Relaxed crystal structures

LiMgP (P63mc), relaxed in LAK:
{"group": "P6_3mc", "cell": {"a": 4.18, "c": 7.209}, "sites": [["Mg", "2b", "1/3", "2/3", 0], ["P", "2b", "1/3", "2/3", 0.3625], ["Li", "2a", 0, 0, 0.2754]]}

LiBeP (P63mc), relaxed in LAK:
{"group": "P6_3mc", "cell": {"a": 3.72, "c": 6.026}, "sites": [["Be", "2b", "1/3", "2/3", 0], ["P", "2b", "1/3", "2/3", 0.3905], ["Li", "2a", 0, 0, 0.1856]]}

LiMgP (Pnma), relaxed in LAK:
{"group": "Pnma", "cell": {"a": 8.485, "b": 4.229, "c": 6.004}, "sites": [["Mg", "4c", 0.1359, 0.25, 0.0088], ["Li", "4c", 0.1135, 0.25, 0.5086], ["P", "4c", 0.376, 0.25, 0.2646]]}

LiBeP (Pnma), relaxed in LAK:
{"group": "Pnma", "cell": {"a": 6.284, "b": 3.652, "c": 6.53}, "sites": [["Be", "4c", 0.1426, 0.25, 0.0704], ["Li", "4c", 0.0198, 0.25, 0.6749], ["P", "4c", 0.283, 0.25, 0.3915]]}

LiMgP (P-43m), relaxed in LAK:
{"group": "P-43m", "cell": {"a": 6.021}, "sites": [["Mg", "1a", 0, 0, 0], ["Mg", "3d", 0.5, 0, 0], ["Li", "1b", 0.5, 0.5, 0.5], ["Li", "3c", 0, 0.5, 0.5], ["P", "4e", 0.2459, 0.2459, 0.2459]]}

LiMgP (P4/nmm), relaxed in LAK:
{"group": "P4/nmm", "origin": 2, "cell": {"a": 4.286, "c": 6.066}, "sites": [["Mg", "2a", 0.75, 0.25, 0], ["Li", "2b", 0.75, 0.25, 0.5], ["P", "2c", 0.25, 0.25, 0.2396]]}

LiMgP (Fddd), relaxed in LAK:
{"group": "Fddd", "origin": 1, "cell": {"a": 8.544, "b": 8.515, "c": 11.929}, "sites": [["Mg", "16g", 0, 0, 0.1301], ["Li", "16g", 0, 0, 0.3802], ["P", "16e", 0.2418, 0, 0]]}

LiMgP (R-3m), relaxed in LAK:
{"group": "R-3m", "cell": {"a": 4.245, "c": 20.793}, "sites": [["Mg", "6c", 0, 0, 0.1216], ["P", "6c", 0, 0, 0.248], ["Li", "6c", 0, 0, 0.3705]]}

LiMgP (P4/nmm), relaxed in LAK:
{"group": "P4/nmm", "origin": 2, "cell": {"a": 4.196, "c": 6.429}, "sites": [["Mg", "2a", 0.75, 0.25, 0], ["P", "2c", 0.25, 0.25, 0.2298], ["Li", "2c", 0.25, 0.25, 0.6147]]}
